Relaxed structures from a DFT study of the ligand transfer F* + Al(CH3)3 → CH3* + AlF(CH3)2, which hands CH3 to a top Y atom (originally bonded to 8 F) on YF3(010)

They can include metastable forms and reference structures, such as a clean host or a free molecule. Learned potentials proposed many of the starting structures, and made any amorphous part.

A slab (AlC3F108H9Y36), relaxed in r2SCAN+rVV10 with the first 36 atoms held:
157
Lattice="13.0249 0 0 4.3416 12.7437 0 0 0 27.5" pbc="T T F"
F 1.567 1.014 6
F 5.909 1.014 6
F 10.25 1.014 6
F 4.946 4.2 6
F 9.287 4.2 6
F 13.629 4.2 6
F 5.909 7.386 6
F 10.25 7.386 6
F 14.592 7.386 6
F 4.946 10.572 6
F 9.287 10.572 6
F 13.629 10.572 6
F 3.89 0.137 7.216
F 8.231 0.137 7.216
F 12.573 0.137 7.216
F 2.623 3.323 7.216
F 6.965 3.323 7.216
F 11.306 3.323 7.216
F 3.889 6.509 7.216
F 8.231 6.509 7.216
F 12.573 6.509 7.216
F 6.965 9.695 7.216
F 11.306 9.695 7.216
F 15.648 9.695 7.216
Y 4.694 2.387 7.258
Y 9.035 2.386 7.258
Y 13.377 2.387 7.258
Y 6.161 5.572 7.258
Y 10.502 5.572 7.258
Y 14.844 5.572 7.258
Y 4.694 8.758 7.258
Y 9.035 8.758 7.258
Y 13.377 8.758 7.258
Y 6.161 11.944 7.258
Y 10.502 11.944 7.258
Y 14.844 11.944 7.258
F 1.619 1.06 8.571
F 5.96 1.059 8.57
F 10.305 1.059 8.572
F 4.895 4.242 8.57
F 9.237 4.244 8.572
F 13.578 4.241 8.578
F 5.958 7.426 8.572
F 10.304 7.424 8.574
F 14.646 7.431 8.568
F 4.891 10.618 8.57
F 9.234 10.616 8.568
F 13.574 10.614 8.57
F 3.818 2.144 9.394
F 8.161 2.145 9.389
F 12.508 2.144 9.407
F 2.698 5.33 9.384
F 7.034 5.325 9.392
F 11.38 5.322 9.404
F 3.822 8.518 9.385
F 8.159 8.511 9.382
F 12.507 8.505 9.394
F 7.032 11.702 9.386
F 11.374 11.699 9.386
F 15.714 11.701 9.392
Y 2.455 0.835 10.686
Y 6.801 0.833 10.681
Y 11.143 0.835 10.69
F 6.131 3.047 10.688
F 10.481 3.046 10.689
F 1.79 3.051 10.693
Y 4.055 4.018 10.68
Y 8.402 4.021 10.689
Y 12.737 4.015 10.714
F 4.716 6.233 10.685
F 9.061 6.23 10.684
F 13.411 6.226 10.697
Y 2.466 7.214 10.667
Y 6.805 7.201 10.683
Y 11.146 7.192 10.698
F 6.136 9.417 10.68
F 10.478 9.411 10.679
F 14.821 9.423 10.679
Y 4.051 10.395 10.683
Y 8.392 10.389 10.673
Y 12.728 10.386 10.682
F 4.714 12.608 10.68
F 9.054 12.61 10.68
F 13.402 12.602 10.685
F 8.167 2.14 11.967
F 12.489 2.14 12.015
F 3.799 2.153 11.992
F 2.677 5.329 11.959
F 7.035 5.321 11.98
F 11.391 5.321 12.008
F 3.827 8.515 11.97
F 8.17 8.507 11.961
F 12.501 8.511 11.98
F 7.028 11.695 11.961
F 11.367 11.698 11.966
F 15.72 11.705 11.985
F 1.596 1.047 12.797
F 5.959 1.072 12.785
F 10.304 1.06 12.807
F 9.254 4.241 12.804
F 4.867 4.26 12.801
F 5.971 7.427 12.794
F 10.305 7.408 12.806
F 14.655 7.451 12.782
F 4.89 10.621 12.793
F 9.228 10.615 12.777
F 13.577 10.61 12.793
F 13.578 4.212 12.865
F 3.919 0.121 14.103
F 8.21 0.125 14.121
Y 4.679 2.392 14.116
Y 9 2.377 14.101
F 6.928 3.306 14.114
Y 6.175 5.569 14.114
Y 14.891 5.611 14.058
F 3.903 6.521 14.124
F 12.584 6.519 14.147
Y 4.7 8.763 14.107
Y 9.036 8.762 14.092
Y 13.364 8.76 14.112
F 6.962 9.681 14.124
F 11.301 9.712 14.137
Y 6.196 11.919 14.097
Y 14.832 11.938 14.113
Y 10.487 11.951 14.096
F 12.57 0.139 14.193
Y 13.355 2.327 14.171
F 2.596 3.346 14.214
F 11.314 3.342 14.224
Y 10.503 5.572 14.181
F 8.237 6.511 14.161
F 15.651 9.7 14.157
F 1.687 0.985 15.321
F 9.177 4.184 15.341
F 14.61 7.384 15.349
F 9.262 10.581 15.347
F 5.899 1.022 15.361
F 10.181 0.992 15.367
F 4.946 4.21 15.366
F 13.631 4.302 15.415
F 5.904 7.384 15.363
F 10.245 7.444 15.357
F 4.969 10.567 15.362
F 13.62 10.566 15.367
H 12.057 1.728 16.354
H 10.707 4.938 16.851
H 11.856 6.305 16.854
C 12.668 2.159 17.161
Al 13.156 4.088 17.213
C 11.63 5.329 17.297
H 13.485 1.464 17.36
H 2.669 4.019 17.678
H 2.052 5.651 17.934
H 11.972 2.066 18.007
C 1.82 4.589 18.075
H 11.344 5.553 18.331
H 1.822 4.42 19.156

A slab (AlC3F108H9Y36), relaxed in r2SCAN+rVV10 with the first 36 atoms held:
157
Lattice="13.0249 0 0 4.3416 12.7437 0 0 0 27.5" pbc="T T F"
F 1.567 1.014 6
F 5.909 1.014 6
F 10.25 1.014 6
F 4.946 4.2 6
F 9.287 4.2 6
F 13.629 4.2 6
F 5.909 7.386 6
F 10.25 7.386 6
F 14.592 7.386 6
F 4.946 10.572 6
F 9.287 10.572 6
F 13.629 10.572 6
F 3.89 0.137 7.216
F 8.231 0.137 7.216
F 12.573 0.137 7.216
F 2.623 3.323 7.216
F 6.965 3.323 7.216
F 11.306 3.323 7.216
F 3.889 6.509 7.216
F 8.231 6.509 7.216
F 12.573 6.509 7.216
F 6.965 9.695 7.216
F 11.306 9.695 7.216
F 15.648 9.695 7.216
Y 4.694 2.387 7.258
Y 9.035 2.386 7.258
Y 13.377 2.387 7.258
Y 6.161 5.572 7.258
Y 10.502 5.572 7.258
Y 14.844 5.572 7.258
Y 4.694 8.758 7.258
Y 9.035 8.758 7.258
Y 13.377 8.758 7.258
Y 6.161 11.944 7.258
Y 10.502 11.944 7.258
Y 14.844 11.944 7.258
F 1.619 1.06 8.571
F 5.96 1.059 8.57
F 10.305 1.06 8.572
F 4.895 4.242 8.57
F 9.237 4.244 8.572
F 13.578 4.241 8.579
F 5.958 7.427 8.572
F 10.303 7.424 8.574
F 14.646 7.431 8.568
F 4.891 10.618 8.57
F 9.234 10.616 8.568
F 13.575 10.613 8.571
F 3.817 2.144 9.394
F 8.161 2.145 9.389
F 12.508 2.144 9.408
F 2.698 5.33 9.384
F 7.034 5.325 9.392
F 11.38 5.321 9.405
F 3.822 8.518 9.385
F 8.158 8.511 9.382
F 12.507 8.505 9.394
F 7.031 11.702 9.386
F 11.374 11.699 9.385
F 15.714 11.702 9.393
Y 2.455 0.836 10.687
Y 6.801 0.833 10.68
Y 11.143 0.836 10.691
F 6.131 3.047 10.689
F 10.481 3.046 10.689
F 1.791 3.052 10.695
Y 4.055 4.018 10.68
Y 8.402 4.021 10.689
Y 12.737 4.014 10.716
F 4.715 6.234 10.685
F 9.061 6.229 10.684
F 13.411 6.226 10.698
Y 2.466 7.214 10.666
Y 6.805 7.202 10.683
Y 11.146 7.191 10.698
F 6.136 9.417 10.681
F 10.478 9.411 10.679
F 14.821 9.423 10.679
Y 4.051 10.396 10.683
Y 8.392 10.389 10.672
Y 12.728 10.387 10.681
F 4.714 12.608 10.682
F 9.054 12.61 10.681
F 13.402 12.602 10.686
F 8.167 2.14 11.966
F 12.489 2.141 12.018
F 3.8 2.153 11.991
F 2.675 5.33 11.958
F 7.036 5.321 11.981
F 11.392 5.321 12.008
F 3.826 8.516 11.971
F 8.171 8.506 11.961
F 12.5 8.511 11.981
F 7.029 11.695 11.962
F 11.366 11.697 11.965
F 15.72 11.706 11.986
F 1.596 1.047 12.798
F 5.959 1.071 12.785
F 10.304 1.061 12.808
F 9.254 4.24 12.804
F 4.865 4.261 12.801
F 5.971 7.427 12.794
F 10.305 7.407 12.807
F 14.655 7.452 12.782
F 4.889 10.622 12.793
F 9.227 10.615 12.777
F 13.577 10.609 12.793
F 13.577 4.212 12.87
F 3.92 0.119 14.102
F 8.209 0.122 14.119
Y 4.679 2.392 14.115
Y 8.996 2.376 14.099
F 6.925 3.305 14.111
Y 6.174 5.569 14.113
Y 14.892 5.611 14.056
F 3.903 6.521 14.124
F 12.585 6.517 14.147
Y 4.7 8.763 14.107
Y 9.035 8.761 14.091
Y 13.363 8.759 14.112
F 6.961 9.679 14.125
F 11.3 9.711 14.137
Y 6.197 11.919 14.096
Y 10.486 11.95 14.096
Y 14.832 11.937 14.113
F 12.57 0.14 14.195
Y 13.356 2.328 14.179
F 2.596 3.344 14.213
F 11.316 3.346 14.228
Y 10.502 5.572 14.183
F 8.236 6.511 14.162
F 15.651 9.7 14.156
F 1.693 0.983 15.322
F 9.17 4.182 15.338
F 9.262 10.58 15.347
F 5.899 1.022 15.361
F 10.174 0.99 15.367
F 4.946 4.209 15.366
F 13.648 4.306 15.429
F 5.905 7.384 15.364
F 10.244 7.445 15.358
F 14.609 7.384 15.35
F 4.97 10.568 15.364
F 13.619 10.566 15.367
H 12.051 1.702 16.334
H 10.705 4.918 16.828
H 11.858 6.284 16.835
C 12.661 2.141 17.137
Al 13.147 4.069 17.216
H 13.478 1.45 17.346
C 11.622 5.313 17.284
H 2.652 4.018 17.707
H 11.963 2.057 17.983
C 1.788 4.541 18.135
H 2.002 5.614 18.078
H 11.321 5.548 18.31
H 1.779 4.287 19.199

A slab (CF107H3Y36), relaxed in r2SCAN+rVV10 with the first 36 atoms held:
147
Lattice="13.0249 0 0 4.3416 12.7437 0 0 0 27.5" pbc="T T F"
F 1.567 1.014 6
F 5.909 1.014 6
F 10.25 1.014 6
F 4.946 4.2 6
F 9.287 4.2 6
F 13.629 4.2 6
F 5.909 7.386 6
F 10.25 7.386 6
F 14.592 7.386 6
F 4.946 10.572 6
F 9.287 10.572 6
F 13.629 10.572 6
F 3.89 0.137 7.216
F 8.231 0.137 7.216
F 12.573 0.137 7.216
F 2.623 3.323 7.216
F 6.965 3.323 7.216
F 11.306 3.323 7.216
F 3.889 6.509 7.216
F 8.231 6.509 7.216
F 12.573 6.509 7.216
F 6.965 9.695 7.216
F 11.306 9.695 7.216
F 15.648 9.695 7.216
Y 4.694 2.387 7.258
Y 9.035 2.386 7.258
Y 13.377 2.387 7.258
Y 6.161 5.572 7.258
Y 10.502 5.572 7.258
Y 14.844 5.572 7.258
Y 4.694 8.758 7.258
Y 9.035 8.758 7.258
Y 13.377 8.758 7.258
Y 6.161 11.944 7.258
Y 10.502 11.944 7.258
Y 14.844 11.944 7.258
F 1.619 1.058 8.572
F 5.961 1.058 8.572
F 10.302 1.057 8.572
F 4.893 4.243 8.571
F 9.235 4.243 8.573
F 13.577 4.242 8.571
F 5.961 7.429 8.571
F 10.302 7.428 8.572
F 14.644 7.428 8.572
F 4.893 10.615 8.571
F 9.235 10.615 8.571
F 13.576 10.615 8.572
F 3.82 2.142 9.391
F 8.161 2.143 9.39
F 12.501 2.142 9.392
F 2.692 5.327 9.391
F 7.034 5.327 9.391
F 11.377 5.327 9.389
F 3.821 8.512 9.391
F 8.162 8.514 9.39
F 12.503 8.512 9.39
F 7.034 11.7 9.391
F 11.376 11.7 9.391
F 15.718 11.699 9.39
Y 2.462 0.833 10.686
Y 6.805 0.833 10.685
Y 11.144 0.831 10.686
F 1.794 3.046 10.686
F 6.136 3.047 10.685
F 10.475 3.047 10.692
Y 4.05 4.018 10.685
Y 8.392 4.018 10.687
Y 12.733 4.017 10.685
F 4.718 6.232 10.686
F 9.059 6.231 10.686
F 13.401 6.231 10.688
Y 2.461 7.204 10.686
Y 6.804 7.205 10.684
Y 11.145 7.202 10.686
F 6.136 9.419 10.684
F 10.478 9.419 10.685
F 14.819 9.417 10.684
Y 4.051 10.389 10.685
Y 8.393 10.391 10.685
Y 12.733 10.389 10.685
F 4.718 12.604 10.687
F 9.06 12.605 10.686
F 13.402 12.603 10.684
F 3.821 2.142 11.98
F 8.165 2.145 11.974
F 12.502 2.141 11.981
F 2.69 5.325 11.98
F 7.033 5.328 11.978
F 11.368 5.318 11.973
F 3.821 8.512 11.979
F 8.161 8.516 11.978
F 12.505 8.511 11.978
F 7.034 11.701 11.98
F 11.378 11.701 11.979
F 15.717 11.695 11.977
F 1.621 1.06 12.801
F 5.963 1.058 12.8
F 10.308 1.054 12.798
F 4.893 4.244 12.8
F 9.22 4.248 12.827
F 13.573 4.239 12.801
F 5.962 7.431 12.798
F 10.302 7.43 12.794
F 14.646 7.428 12.8
F 4.894 10.613 12.799
F 9.235 10.619 12.798
F 13.576 10.611 12.798
F 12.577 0.131 14.148
Y 4.696 2.387 14.114
Y 9.043 2.392 14.114
Y 13.371 2.382 14.113
F 6.968 3.319 14.149
Y 6.162 5.573 14.107
Y 10.5 5.564 14.113
Y 14.841 5.57 14.113
Y 4.694 8.757 14.113
Y 9.04 8.76 14.11
Y 13.374 8.754 14.112
F 11.307 9.697 14.149
Y 6.161 11.944 14.112
Y 10.506 11.945 14.113
Y 14.844 11.94 14.111
F 3.889 0.14 14.157
F 8.235 0.133 14.159
F 2.625 3.325 14.16
F 11.291 3.322 14.156
F 3.889 6.507 14.154
F 8.233 6.513 14.151
F 12.575 6.503 14.152
F 6.966 9.695 14.155
F 15.649 9.691 14.154
F 1.561 1.015 15.373
F 5.91 1.015 15.373
F 10.267 1.002 15.37
F 4.958 4.2 15.373
F 13.621 4.195 15.37
F 5.911 7.382 15.371
F 10.254 7.395 15.367
F 14.589 7.382 15.373
F 4.946 10.57 15.371
F 9.291 10.574 15.37
F 13.63 10.565 15.371
C 9.256 4.208 15.921
H 8.297 4.647 16.224
H 9.309 3.251 16.474
H 10.002 4.79 16.496

A slab (AlC3F108H9Y36), relaxed in r2SCAN+rVV10 with the first 36 atoms held:
157
Lattice="13.0249 0 0 4.3416 12.7437 0 0 0 27.5" pbc="T T F"
F 1.567 1.014 6
F 5.909 1.014 6
F 10.25 1.014 6
F 4.946 4.2 6
F 9.287 4.2 6
F 13.629 4.2 6
F 5.909 7.386 6
F 10.25 7.386 6
F 14.592 7.386 6
F 4.946 10.572 6
F 9.287 10.572 6
F 13.629 10.572 6
F 3.89 0.137 7.216
F 8.231 0.137 7.216
F 12.573 0.137 7.216
F 2.623 3.323 7.216
F 6.965 3.323 7.216
F 11.306 3.323 7.216
F 3.889 6.509 7.216
F 8.231 6.509 7.216
F 12.573 6.509 7.216
F 6.965 9.695 7.216
F 11.306 9.695 7.216
F 15.648 9.695 7.216
Y 4.694 2.387 7.258
Y 9.035 2.386 7.258
Y 13.377 2.387 7.258
Y 6.161 5.572 7.258
Y 10.502 5.572 7.258
Y 14.844 5.572 7.258
Y 4.694 8.758 7.258
Y 9.035 8.758 7.258
Y 13.377 8.758 7.258
Y 6.161 11.944 7.258
Y 10.502 11.944 7.258
Y 14.844 11.944 7.258
F 1.618 1.059 8.57
F 5.963 1.06 8.572
F 10.302 1.06 8.571
F 4.896 4.244 8.572
F 9.236 4.241 8.579
F 13.578 4.242 8.57
F 5.962 7.424 8.574
F 10.305 7.431 8.568
F 14.642 7.426 8.572
F 4.892 10.616 8.568
F 9.233 10.613 8.571
F 13.575 10.617 8.57
F 3.819 2.145 9.389
F 8.166 2.144 9.408
F 12.501 2.144 9.395
F 2.692 5.325 9.392
F 7.038 5.322 9.405
F 11.382 5.33 9.384
F 3.817 8.512 9.382
F 8.165 8.505 9.394
F 12.506 8.518 9.385
F 7.032 11.699 9.385
F 11.373 11.702 9.393
F 15.714 11.702 9.386
Y 2.459 0.833 10.681
Y 6.801 0.835 10.691
Y 11.138 0.836 10.687
F 1.79 3.047 10.688
F 6.139 3.046 10.689
F 10.474 3.051 10.695
Y 4.06 4.021 10.689
Y 8.396 4.015 10.715
Y 12.739 4.018 10.68
F 4.719 6.23 10.684
F 9.069 6.225 10.697
F 13.398 6.234 10.685
Y 2.463 7.202 10.683
Y 6.804 7.191 10.698
Y 11.149 7.214 10.666
F 6.136 9.411 10.679
F 10.48 9.423 10.679
F 14.819 9.418 10.681
Y 4.051 10.389 10.672
Y 8.386 10.386 10.681
Y 12.734 10.396 10.683
F 4.712 12.61 10.68
F 9.06 12.602 10.686
F 13.398 12.608 10.682
F 3.825 2.14 11.966
F 8.147 2.141 12.017
F 12.483 2.152 11.991
F 2.694 5.321 11.98
F 7.049 5.321 12.008
F 11.359 5.329 11.958
F 3.829 8.507 11.961
F 8.159 8.511 11.98
F 12.51 8.516 11.971
F 7.025 11.697 11.965
F 11.378 11.705 11.986
F 15.712 11.695 11.962
F 10.279 1.047 12.798
F 1.617 1.071 12.785
F 5.962 1.06 12.808
F 4.912 4.241 12.804
F 13.549 4.261 12.8
F 5.963 7.407 12.807
F 14.654 7.428 12.794
F 10.314 7.451 12.781
F 4.886 10.615 12.777
F 9.235 10.609 12.792
F 13.573 10.621 12.793
F 9.235 4.212 12.869
F 3.867 0.123 14.119
F 12.603 0.121 14.104
Y 4.656 2.376 14.099
Y 13.364 2.392 14.115
F 2.584 3.305 14.111
Y 10.55 5.61 14.057
Y 14.858 5.569 14.113
F 8.243 6.517 14.147
F 12.587 6.521 14.123
Y 4.693 8.762 14.092
Y 9.023 8.759 14.112
Y 13.383 8.763 14.107
F 6.959 9.711 14.136
F 15.644 9.68 14.125
Y 6.145 11.95 14.096
Y 10.49 11.937 14.112
Y 14.88 11.919 14.096
F 8.228 0.139 14.193
Y 9.013 2.327 14.175
F 6.972 3.344 14.227
F 11.28 3.346 14.211
Y 6.16 5.572 14.183
F 3.894 6.511 14.162
F 11.309 9.699 14.155
F 10.372 0.984 15.322
F 4.829 4.182 15.339
F 4.921 10.581 15.347
F 1.558 1.023 15.361
F 5.834 0.99 15.366
F 13.63 4.21 15.366
F 9.303 4.301 15.426
F 5.901 7.445 15.358
F 10.268 7.383 15.35
F 14.587 7.384 15.364
F 9.277 10.565 15.367
F 13.652 10.569 15.363
H 7.722 1.706 16.331
H 6.365 4.917 16.833
H 7.515 6.286 16.828
C 8.316 2.145 17.145
Al 8.807 4.073 17.217
C 7.283 5.317 17.283
H 9.129 1.453 17.368
H 11.327 3.963 17.756
H 7.6 2.062 17.976
H 10.735 5.609 17.971
C 10.479 4.554 18.12
H 6.985 5.557 18.309
H 10.444 4.401 19.203

A slab (AlC3F108H9Y36), relaxed in r2SCAN+rVV10 with the first 36 atoms held:
157
Lattice="13.0249 0 0 4.3416 12.7437 0 0 0 27.5" pbc="T T F"
F 1.567 1.014 6
F 5.909 1.014 6
F 10.25 1.014 6
F 4.946 4.2 6
F 9.287 4.2 6
F 13.629 4.2 6
F 5.909 7.386 6
F 10.25 7.386 6
F 14.592 7.386 6
F 4.946 10.572 6
F 9.287 10.572 6
F 13.629 10.572 6
F 3.89 0.137 7.216
F 8.231 0.137 7.216
F 12.573 0.137 7.216
F 2.623 3.323 7.216
F 6.965 3.323 7.216
F 11.306 3.323 7.216
F 3.889 6.509 7.216
F 8.231 6.509 7.216
F 12.573 6.509 7.216
F 6.965 9.695 7.216
F 11.306 9.695 7.216
F 15.648 9.695 7.216
Y 4.694 2.387 7.258
Y 9.035 2.386 7.258
Y 13.377 2.387 7.258
Y 6.161 5.572 7.258
Y 10.502 5.572 7.258
Y 14.844 5.572 7.258
Y 4.694 8.758 7.258
Y 9.035 8.758 7.258
Y 13.377 8.758 7.258
Y 6.161 11.944 7.258
Y 10.502 11.944 7.258
Y 14.844 11.944 7.258
F 1.619 1.06 8.571
F 5.96 1.059 8.57
F 10.305 1.06 8.572
F 4.894 4.242 8.57
F 9.237 4.244 8.572
F 13.577 4.241 8.579
F 5.959 7.427 8.571
F 10.304 7.425 8.574
F 14.646 7.431 8.568
F 4.891 10.618 8.571
F 9.233 10.617 8.568
F 13.574 10.614 8.571
F 3.817 2.144 9.394
F 8.161 2.145 9.389
F 12.508 2.144 9.408
F 2.698 5.329 9.384
F 7.033 5.325 9.391
F 11.379 5.321 9.404
F 3.822 8.518 9.385
F 8.159 8.512 9.381
F 12.507 8.506 9.394
F 7.03 11.703 9.388
F 11.373 11.699 9.386
F 15.713 11.702 9.392
Y 2.456 0.836 10.686
Y 6.803 0.833 10.681
Y 11.145 0.836 10.692
F 6.132 3.046 10.688
F 10.482 3.046 10.69
F 1.791 3.05 10.695
Y 4.055 4.017 10.68
Y 8.401 4.021 10.688
Y 12.737 4.014 10.716
F 4.714 6.234 10.685
F 9.058 6.231 10.683
F 13.41 6.225 10.697
Y 2.468 7.213 10.666
Y 6.806 7.202 10.683
Y 11.146 7.191 10.697
F 6.137 9.418 10.681
F 10.478 9.412 10.679
F 14.822 9.423 10.678
Y 4.049 10.395 10.683
Y 8.392 10.388 10.673
Y 12.727 10.387 10.681
F 4.712 12.609 10.682
F 9.051 12.611 10.682
F 13.399 12.603 10.686
F 8.168 2.141 11.966
F 12.489 2.14 12.018
F 3.8 2.154 11.992
F 2.675 5.328 11.958
F 7.033 5.32 11.979
F 11.39 5.321 12.006
F 3.826 8.515 11.971
F 8.171 8.507 11.961
F 12.5 8.51 11.979
F 7.027 11.695 11.964
F 11.364 11.697 11.964
F 15.718 11.705 11.984
F 1.595 1.048 12.798
F 5.96 1.073 12.786
F 10.305 1.06 12.809
F 9.251 4.244 12.803
F 4.865 4.261 12.802
F 5.971 7.427 12.794
F 10.304 7.407 12.806
F 14.654 7.45 12.781
F 4.888 10.621 12.792
F 9.226 10.615 12.777
F 13.575 10.607 12.793
F 13.574 4.214 12.869
F 3.921 0.121 14.102
F 8.21 0.122 14.115
Y 4.68 2.393 14.116
Y 9 2.377 14.099
F 6.926 3.305 14.114
Y 6.175 5.569 14.112
Y 14.891 5.611 14.057
F 3.904 6.522 14.124
F 12.582 6.521 14.148
Y 4.7 8.764 14.107
Y 9.036 8.762 14.093
Y 13.361 8.757 14.113
F 6.961 9.679 14.123
F 11.297 9.707 14.136
Y 6.196 11.92 14.093
Y 14.83 11.935 14.112
Y 10.486 11.952 14.096
F 12.57 0.137 14.194
Y 13.355 2.328 14.179
F 2.591 3.345 14.215
F 11.31 3.343 14.222
Y 10.5 5.572 14.177
F 8.236 6.51 14.161
F 15.65 9.7 14.155
F 1.692 0.983 15.32
F 9.177 4.183 15.341
F 9.262 10.581 15.348
F 5.9 1.022 15.362
F 10.173 0.988 15.366
F 4.946 4.209 15.365
F 13.638 4.31 15.427
F 5.905 7.384 15.363
F 10.242 7.44 15.358
F 14.608 7.383 15.35
F 4.969 10.567 15.361
F 13.616 10.564 15.367
H 12.047 1.717 16.311
H 10.696 4.972 16.866
H 11.864 6.32 16.908
C 12.652 2.146 17.123
Al 13.14 4.075 17.215
H 13.473 1.456 17.323
C 11.628 5.332 17.319
H 2.625 3.901 17.777
H 11.953 2.044 17.966
H 2.081 5.565 17.992
C 1.791 4.518 18.132
H 11.349 5.524 18.362
H 1.737 4.361 19.214

A slab (AlC3F108H9Y36), relaxed in r2SCAN+rVV10 with the first 36 atoms held:
157
Lattice="13.0249 0 0 4.3416 12.7437 0 0 0 27.5" pbc="T T F"
F 1.567 1.014 6
F 5.909 1.014 6
F 10.25 1.014 6
F 4.946 4.2 6
F 9.287 4.2 6
F 13.629 4.2 6
F 5.909 7.386 6
F 10.25 7.386 6
F 14.592 7.386 6
F 4.946 10.572 6
F 9.287 10.572 6
F 13.629 10.572 6
F 3.89 0.137 7.216
F 8.231 0.137 7.216
F 12.573 0.137 7.216
F 2.623 3.323 7.216
F 6.965 3.323 7.216
F 11.306 3.323 7.216
F 3.889 6.509 7.216
F 8.231 6.509 7.216
F 12.573 6.509 7.216
F 6.965 9.695 7.216
F 11.306 9.695 7.216
F 15.648 9.695 7.216
Y 4.694 2.387 7.258
Y 9.035 2.386 7.258
Y 13.377 2.387 7.258
Y 6.161 5.572 7.258
Y 10.502 5.572 7.258
Y 14.844 5.572 7.258
Y 4.694 8.758 7.258
Y 9.035 8.758 7.258
Y 13.377 8.758 7.258
Y 6.161 11.944 7.258
Y 10.502 11.944 7.258
Y 14.844 11.944 7.258
F 1.62 1.058 8.57
F 5.964 1.057 8.57
F 10.304 1.056 8.569
F 4.89 4.247 8.567
F 9.238 4.245 8.572
F 13.576 4.245 8.573
F 5.958 7.428 8.571
F 10.301 7.429 8.576
F 14.64 7.43 8.578
F 4.893 10.611 8.57
F 9.237 10.614 8.57
F 13.577 10.609 8.576
F 3.819 2.144 9.379
F 8.168 2.143 9.389
F 12.505 2.142 9.386
F 2.69 5.341 9.396
F 7.031 5.325 9.39
F 11.381 5.333 9.398
F 3.815 8.509 9.399
F 8.154 8.516 9.387
F 12.502 8.507 9.404
F 7.032 11.698 9.383
F 11.378 11.693 9.391
F 15.719 11.696 9.384
Y 2.466 0.834 10.678
Y 6.813 0.83 10.676
Y 11.147 0.831 10.672
F 6.138 3.048 10.678
F 10.484 3.049 10.678
F 1.797 3.051 10.684
Y 4.055 4.021 10.672
Y 8.401 4.024 10.691
Y 12.725 4.018 10.686
F 4.712 6.239 10.687
F 9.055 6.236 10.682
F 13.41 6.233 10.714
Y 6.796 7.2 10.681
Y 11.144 7.199 10.709
Y 15.466 7.22 10.706
F 6.124 9.413 10.687
F 10.476 9.413 10.701
F 14.817 9.417 10.684
Y 4.052 10.388 10.68
Y 8.39 10.392 10.674
Y 12.732 10.374 10.702
F 4.715 12.603 10.678
F 9.058 12.603 10.675
F 13.406 12.596 10.688
F 3.839 2.138 11.953
F 8.168 2.148 11.969
F 12.506 2.134 11.968
F 2.687 5.338 11.968
F 7.036 5.328 11.978
F 11.38 5.324 11.996
F 3.795 8.522 11.997
F 8.149 8.514 11.967
F 12.516 8.493 12.005
F 7.015 11.69 11.963
F 11.382 11.697 11.975
F 15.711 11.694 11.968
F 1.623 1.047 12.786
F 5.968 1.055 12.779
F 10.318 1.076 12.781
F 13.573 4.222 12.798
F 4.882 4.268 12.787
F 9.25 4.251 12.806
F 5.94 7.421 12.798
F 10.287 7.417 12.806
F 4.864 10.616 12.808
F 9.21 10.638 12.781
F 13.597 10.572 12.81
F 14.656 7.435 12.935
F 3.898 0.141 14.134
F 12.584 0.127 14.14
F 8.23 0.172 14.11
Y 13.367 2.349 14.101
Y 4.715 2.384 14.09
Y 9.033 2.394 14.103
F 2.66 3.292 14.067
F 6.947 3.319 14.123
Y 14.887 5.489 14.069
Y 6.169 5.571 14.114
F 12.57 6.527 14.141
Y 4.688 8.759 14.123
Y 9.008 8.77 14.08
F 6.946 9.697 14.138
F 11.286 9.73 14.066
Y 6.171 11.937 14.104
Y 10.504 11.952 14.098
Y 14.848 11.963 14.082
F 11.321 3.335 14.183
Y 10.499 5.583 14.182
F 3.859 6.524 14.2
F 8.216 6.507 14.151
Y 13.31 8.774 14.221
F 15.607 9.588 14.289
F 10.263 1.021 15.345
F 9.289 10.573 15.349
F 13.608 10.701 15.322
F 1.577 1.002 15.358
F 5.918 1.016 15.358
F 13.77 4.106 15.364
F 4.935 4.201 15.354
F 9.227 4.191 15.364
F 5.912 7.389 15.365
F 10.19 7.449 15.352
F 4.945 10.578 15.368
F 14.463 7.093 15.643
H 11.959 5.013 16.15
H 11.718 9.19 16.26
C 12.429 8.819 17.001
C 11.944 5.611 17.068
H 10.946 6.033 17.218
Al 13.319 7.044 17.168
H 13.03 9.663 17.339
H 12.087 4.855 17.848
H 11.748 8.573 17.833
H 2.2 6.042 18.584
C 14.621 6.955 18.622
H 15.316 7.8 18.623
H 14.129 6.953 19.6
